Relaxed structures: Im-3m Li(100) on I4/mcm Co2B(110)

7 cells of Li(100) on 6 of Co2B(110), with [01-2] along [1-1-1]; the film is strained by +4.9% and −0.1% in the plane and −3.4% along its normal. The learned potential PET-MAD placed the film on the substrate, for up to three pairs of terminations. DFT then relaxed up to 6 Å on each side of the interface, with the rest of the substrate held and the rest of the film rigid, and the same atoms of each slab alone.

The interface (B48Co96Li49), relaxed in r2SCAN+rVV10:
193
Lattice="-8.1425 0 0 1.5074 -10.8652 0 0 0 38.4" pbc="T T F"
Co -2.941 -8.149 7.371
Co 1.131 -8.149 7.371
Co -4.8 -4.527 7.371
Co -0.729 -4.527 7.371
Co -6.66 -0.905 7.371
Co -2.588 -0.905 7.371
B -6.082 -9.96 7.938
B -2.011 -9.96 7.938
B -4.976 -8.149 7.938
B -0.905 -8.149 7.938
B -3.87 -6.338 7.938
B 0.201 -6.338 7.938
B -6.836 -4.527 7.938
B -2.765 -4.527 7.938
B -5.73 -2.716 7.938
B -1.659 -2.716 7.938
B -4.624 -0.905 7.938
B -0.553 -0.905 7.938
Co -4.046 -9.96 8.505
Co 0.025 -9.96 8.505
Co -5.906 -6.338 8.505
Co -1.835 -6.338 8.505
Co -3.694 -2.716 8.505
Co 0.377 -2.716 8.505
Co -6.013 -8.759 9.675
Co -1.942 -8.759 9.675
Co -3.94 -7.539 9.675
Co 0.132 -7.539 9.675
Co -3.801 -5.137 9.675
Co 0.27 -5.137 9.675
Co -5.799 -3.917 9.675
Co -1.728 -3.917 9.675
Co -5.661 -1.516 9.675
Co -1.589 -1.516 9.675
Co -7.659 -0.295 9.675
Co -3.588 -0.295 9.675
Co -4.046 -9.96 10.846
Co 0.025 -9.96 10.846
Co -5.906 -6.338 10.846
Co -1.835 -6.338 10.846
Co -3.694 -2.716 10.846
Co 0.377 -2.716 10.846
B -6.082 -9.96 11.412
B -2.011 -9.96 11.412
B -4.976 -8.149 11.412
B -0.905 -8.149 11.412
B -3.87 -6.338 11.412
B 0.201 -6.338 11.412
B -6.836 -4.527 11.412
B -2.765 -4.527 11.412
B -5.73 -2.716 11.412
B -1.659 -2.716 11.412
B -4.624 -0.905 11.412
B -0.553 -0.905 11.412
Co -2.941 -8.149 11.979
Co 1.131 -8.149 11.979
Co -4.8 -4.527 11.979
Co -0.729 -4.527 11.979
Co -6.66 -0.905 11.979
Co -2.588 -0.905 11.979
Co -3.047 -10.57 13.15
Co 1.024 -10.57 13.15
Co -5.046 -9.35 13.15
Co -0.974 -9.35 13.15
Co -4.907 -6.948 13.15
Co -0.836 -6.948 13.15
Co -6.905 -5.728 13.15
Co -2.834 -5.728 13.15
Co -6.766 -3.326 13.15
Co -2.695 -3.326 13.15
Co -4.693 -2.106 13.15
Co -0.622 -2.106 13.15
Co -2.941 -8.149 14.32
Co 1.131 -8.149 14.32
Co -4.8 -4.527 14.32
Co -0.729 -4.527 14.32
Co -6.66 -0.905 14.32
Co -2.588 -0.905 14.32
B -6.082 -9.96 14.887
B -2.011 -9.96 14.887
B -4.976 -8.149 14.887
B -0.905 -8.149 14.887
B -3.87 -6.338 14.887
B 0.201 -6.338 14.887
B -6.836 -4.527 14.887
B -2.765 -4.527 14.887
B -5.73 -2.716 14.887
B -1.659 -2.716 14.887
B -4.624 -0.905 14.887
B -0.553 -0.905 14.887
Co -4.047 -9.959 15.443
Co 0.025 -9.96 15.44
Co -5.906 -6.337 15.442
Co -1.834 -6.338 15.442
Co -7.764 -2.717 15.442
Co -3.695 -2.715 15.442
Co -6.01 -8.758 16.625
Co -1.941 -8.757 16.622
Co -3.939 -7.538 16.626
Co 0.136 -7.538 16.622
Co -3.803 -5.138 16.623
Co 0.273 -5.137 16.625
Co -5.797 -3.913 16.627
Co -1.726 -3.917 16.622
Co -5.661 -1.517 16.627
Co -1.59 -1.513 16.62
Co -7.655 -0.293 16.623
Co -3.587 -0.295 16.626
Co -4.046 -9.959 17.77
Co 0.03 -9.955 17.761
Co -5.906 -6.338 17.768
Co -1.836 -6.336 17.766
Co -7.757 -2.714 17.767
Co -3.693 -2.718 17.767
B -2.004 -9.953 18.345
B -2.766 -4.534 18.347
B -1.651 -2.709 18.338
B -0.552 -0.903 18.341
B -6.067 -9.947 18.358
B -4.977 -8.16 18.37
B -0.899 -8.135 18.352
B -3.87 -6.336 18.355
B 0.193 -6.349 18.355
B -6.828 -4.509 18.354
B -5.726 -2.713 18.379
B -4.63 -0.922 18.357
Co -7.01 -8.148 18.917
Co -2.942 -8.146 18.9
Co -4.798 -4.525 18.915
Co -0.726 -4.525 18.898
Co -6.657 -0.904 18.91
Co -2.59 -0.901 18.905
Co -3.05 -10.567 20.083
Co 1.019 -10.568 20.087
Co -0.959 -9.339 20.086
Co -4.914 -6.948 20.097
Co -0.858 -6.93 20.116
Co -6.905 -5.71 20.08
Co -2.833 -5.725 20.107
Co -6.767 -3.34 20.14
Co -2.684 -3.319 20.075
Co -4.658 -2.115 20.128
Co -0.613 -2.092 20.082
Co -5.054 -9.357 20.166
Li -2.938 -8.22 21.292
Li 1.054 -7.903 21.345
Li -0.78 -4.425 21.306
Li -6.562 -1.065 21.306
Li -4.753 -4.627 21.364
Li -2.554 -0.813 21.369
Li -6.47 -10.147 22.394
Li -1.934 -6.243 22.642
Li -3.175 -3.089 22.618
Li -3.392 -10.58 22.684
Li -0.811 -9.179 22.674
Li -4.939 -7.558 22.721
Li -6.872 -5.052 22.671
Li -0.354 -2.084 22.664
Li -5.797 -2.396 23.997
Li 0.603 -7.183 24.433
Li -4.215 -5.4 24.477
Li -2.457 -0.758 24.483
Li -2.741 -8.499 24.646
Li -0.975 -4.059 24.591
Li -5.799 -10.149 24.774
Li -0.183 -9.371 26.124
Li -5.051 -7.819 26.124
Li -1.777 -6.267 26.124
Li -6.645 -4.715 26.124
Li -3.371 -3.163 26.124
Li -0.096 -1.61 26.124
Li -4.964 -0.058 26.124
Li -5.893 -10.146 27.755
Li -2.619 -8.594 27.755
Li 0.655 -7.042 27.755
Li -4.213 -5.489 27.755
Li -0.939 -3.937 27.755
Li -5.807 -2.385 27.755
Li -2.533 -0.833 27.755
Li -0.185 -9.364 29.356
Li -5.053 -7.812 29.356
Li -1.779 -6.26 29.356
Li -6.647 -4.707 29.356
Li -3.373 -3.155 29.356
Li -0.098 -1.603 29.356
Li -4.967 -0.051 29.356
Li -5.897 -10.139 31.139
Li -2.623 -8.587 31.139
Li 0.652 -7.035 31.139
Li -4.216 -5.482 31.139
Li -0.942 -3.93 31.139
Li -5.81 -2.378 31.139
Li -2.536 -0.826 31.139

The strained slab of Im-3m Li(100) alone (Li49), relaxed in r2SCAN+rVV10:
49
Lattice="-8.1425 0 0 1.5074 -10.8652 0 0 0 23.04" pbc="T T F"
Li -5.907 -10.145 6.504
Li -2.632 -8.593 6.504
Li 0.642 -7.041 6.504
Li -4.226 -5.489 6.504
Li -0.952 -3.937 6.504
Li -5.82 -2.385 6.504
Li -2.546 -0.832 6.504
Li -0.195 -9.371 8.287
Li -5.063 -7.819 8.287
Li -1.789 -6.266 8.287
Li -6.657 -4.714 8.287
Li -3.383 -3.162 8.287
Li -0.108 -1.61 8.287
Li -4.976 -0.058 8.287
Li -5.902 -10.152 9.888
Li -2.627 -8.6 9.888
Li 0.647 -7.048 9.888
Li -4.221 -5.495 9.888
Li -0.947 -3.943 9.888
Li -5.815 -2.391 9.888
Li -2.541 -0.839 9.888
Li -0.192 -9.378 11.521
Li -5.06 -7.825 11.521
Li -1.786 -6.273 11.521
Li -6.654 -4.721 11.521
Li -3.38 -3.169 11.521
Li -0.106 -1.617 11.521
Li -4.974 -0.065 11.521
Li -5.902 -10.152 13.153
Li -2.628 -8.6 13.153
Li 0.646 -7.048 13.153
Li -4.222 -5.496 13.153
Li -0.948 -3.944 13.153
Li -5.816 -2.392 13.153
Li -2.542 -0.839 13.153
Li -0.194 -9.37 14.754
Li -5.062 -7.818 14.754
Li -1.788 -6.266 14.754
Li -6.656 -4.714 14.754
Li -3.382 -3.162 14.754
Li -0.107 -1.609 14.754
Li -4.976 -0.057 14.754
Li -5.906 -10.145 16.536
Li -2.632 -8.593 16.536
Li 0.643 -7.041 16.536
Li -4.225 -5.489 16.536
Li -0.951 -3.937 16.536
Li -5.819 -2.385 16.536
Li -2.545 -0.832 16.536

The interface (B48Co96Li49), relaxed in r2SCAN+rVV10:
193
Lattice="-8.1425 0 0 1.5074 -10.8652 0 0 0 38.4" pbc="T T F"
Co -6.013 -8.759 7.375
Co -1.942 -8.759 7.375
Co -3.94 -7.539 7.375
Co 0.132 -7.539 7.375
Co -3.801 -5.137 7.375
Co 0.27 -5.137 7.375
Co -5.799 -3.917 7.375
Co -1.728 -3.917 7.375
Co -5.661 -1.516 7.375
Co -1.589 -1.516 7.375
Co -7.659 -0.295 7.375
Co -3.588 -0.295 7.375
Co -4.046 -9.96 8.546
Co 0.025 -9.96 8.546
Co -5.906 -6.338 8.546
Co -1.835 -6.338 8.546
Co -3.694 -2.716 8.546
Co 0.377 -2.716 8.546
B -6.082 -9.96 9.113
B -2.011 -9.96 9.113
B -4.976 -8.149 9.113
B -0.905 -8.149 9.113
B -3.87 -6.338 9.113
B 0.201 -6.338 9.113
B -6.836 -4.527 9.113
B -2.765 -4.527 9.113
B -5.73 -2.716 9.113
B -1.659 -2.716 9.113
B -4.624 -0.905 9.113
B -0.553 -0.905 9.113
Co -2.941 -8.149 9.679
Co 1.131 -8.149 9.679
Co -4.8 -4.527 9.679
Co -0.729 -4.527 9.679
Co -6.66 -0.905 9.679
Co -2.588 -0.905 9.679
Co -3.047 -10.57 10.85
Co 1.024 -10.57 10.85
Co -5.046 -9.35 10.85
Co -0.974 -9.35 10.85
Co -4.907 -6.948 10.85
Co -0.836 -6.948 10.85
Co -6.905 -5.728 10.85
Co -2.834 -5.728 10.85
Co -6.766 -3.326 10.85
Co -2.695 -3.326 10.85
Co -4.693 -2.106 10.85
Co -0.622 -2.106 10.85
Co -2.941 -8.149 12.021
Co 1.131 -8.149 12.021
Co -4.8 -4.527 12.021
Co -0.729 -4.527 12.021
Co -6.66 -0.905 12.021
Co -2.588 -0.905 12.021
B -6.082 -9.96 12.587
B -2.011 -9.96 12.587
B -4.976 -8.149 12.587
B -0.905 -8.149 12.587
B -3.87 -6.338 12.587
B 0.201 -6.338 12.587
B -6.836 -4.527 12.587
B -2.765 -4.527 12.587
B -5.73 -2.716 12.587
B -1.659 -2.716 12.587
B -4.624 -0.905 12.587
B -0.553 -0.905 12.587
Co -4.046 -9.96 13.154
Co 0.025 -9.96 13.154
Co -5.906 -6.338 13.154
Co -1.835 -6.338 13.154
Co -3.694 -2.716 13.154
Co 0.377 -2.716 13.154
Co -6.013 -8.759 14.325
Co -1.942 -8.759 14.325
Co -3.94 -7.539 14.325
Co 0.132 -7.539 14.325
Co -3.801 -5.137 14.325
Co 0.27 -5.137 14.325
Co -5.799 -3.917 14.325
Co -1.728 -3.917 14.325
Co -5.661 -1.516 14.325
Co -1.589 -1.516 14.325
Co -7.659 -0.295 14.325
Co -3.588 -0.295 14.325
Co -4.046 -9.958 15.491
Co 0.024 -9.96 15.492
Co -5.905 -6.33 15.494
Co -1.835 -6.337 15.495
Co -3.695 -2.724 15.492
Co 0.374 -2.716 15.494
B -4.628 -0.911 16.049
B -6.089 -9.961 16.057
B -2.002 -9.954 16.056
B -0.907 -8.157 16.061
B -4.973 -8.139 16.051
B -3.869 -6.335 16.064
B 0.202 -6.333 16.06
B -6.835 -4.518 16.067
B -2.768 -4.534 16.064
B -5.736 -2.719 16.059
B -1.66 -2.721 16.061
B -0.554 -0.9 16.064
Co -2.938 -8.148 16.627
Co 1.129 -8.145 16.618
Co -4.802 -4.526 16.643
Co -0.729 -4.527 16.633
Co -6.666 -0.903 16.621
Co -2.587 -0.909 16.618
Co -3.044 -10.574 17.764
Co 1.026 -10.562 17.807
Co -0.978 -9.35 17.812
Co -5.049 -9.339 17.771
Co -4.913 -6.947 17.791
Co -0.839 -6.947 17.785
Co -6.908 -5.719 17.803
Co -2.839 -5.728 17.813
Co -6.765 -3.32 17.814
Co -2.691 -3.338 17.797
Co -4.697 -2.106 17.776
Co -0.625 -2.107 17.797
Co -6.991 -8.141 18.937
Co -6.685 -0.885 18.947
Co -2.592 -0.911 18.939
Co -2.92 -8.163 18.96
Co -4.79 -4.536 18.993
Co -0.742 -4.522 18.97
B -3.892 -6.43 19.541
B -4.636 -0.912 19.543
B -2.039 -10.091 19.593
B -6.053 -9.832 19.615
B -4.961 -8.121 19.579
B -0.871 -8.108 19.564
B 0.186 -6.371 19.559
B -6.828 -4.506 19.566
B -2.769 -4.542 19.624
B -1.66 -2.738 19.6
B -5.718 -2.589 19.567
B -0.575 -0.924 19.558
Co -4.046 -9.963 19.938
Co 0.026 -9.951 20.023
Co -5.928 -6.316 20.044
Co -1.825 -6.34 20.04
Co -3.692 -2.716 19.973
Co 0.367 -2.709 20.048
Li 0.482 -7.755 21.331
Li 0.092 -5.021 21.336
Li -1.911 -1.28 21.335
Li -7.355 -0.401 21.341
Li -2.279 -8.696 21.361
Li -5.603 -3.782 21.388
Li -3.815 -5.679 21.57
Li -2.075 -3.809 21.695
Li -5.11 -8.513 21.845
Li -4.584 -0.81 21.812
Li 0.129 -9.999 22.826
Li -1.427 -6.707 22.917
Li -7.739 -2.6 22.857
Li -6.254 -5.918 23.005
Li -5.011 -3.226 24.174
Li -2.398 -9.452 24.296
Li -2.165 -1.713 24.33
Li -6.873 -0.016 24.313
Li -3.806 -6.383 24.506
Li 1.016 -7.946 24.593
Li -0.503 -4.716 24.564
Li 0.251 -10.216 26.136
Li -4.617 -8.664 26.136
Li -1.343 -7.112 26.136
Li -6.211 -5.56 26.136
Li -2.936 -4.008 26.136
Li 0.338 -2.455 26.136
Li -4.53 -0.903 26.136
Li -2.185 -9.439 27.768
Li 1.09 -7.887 27.768
Li -3.779 -6.335 27.768
Li -0.504 -4.782 27.768
Li -5.372 -3.23 27.768
Li -2.098 -1.678 27.768
Li -6.966 -0.126 27.768
Li 0.249 -10.209 29.369
Li -4.619 -8.657 29.369
Li -1.345 -7.105 29.369
Li -6.213 -5.552 29.369
Li -2.938 -4 29.369
Li 0.336 -2.448 29.369
Li -4.532 -0.896 29.369
Li -2.188 -9.432 31.151
Li 1.086 -7.879 31.151
Li -3.782 -6.327 31.151
Li -0.508 -4.775 31.151
Li -5.376 -3.223 31.151
Li -2.102 -1.671 31.151
Li -6.97 -0.119 31.151
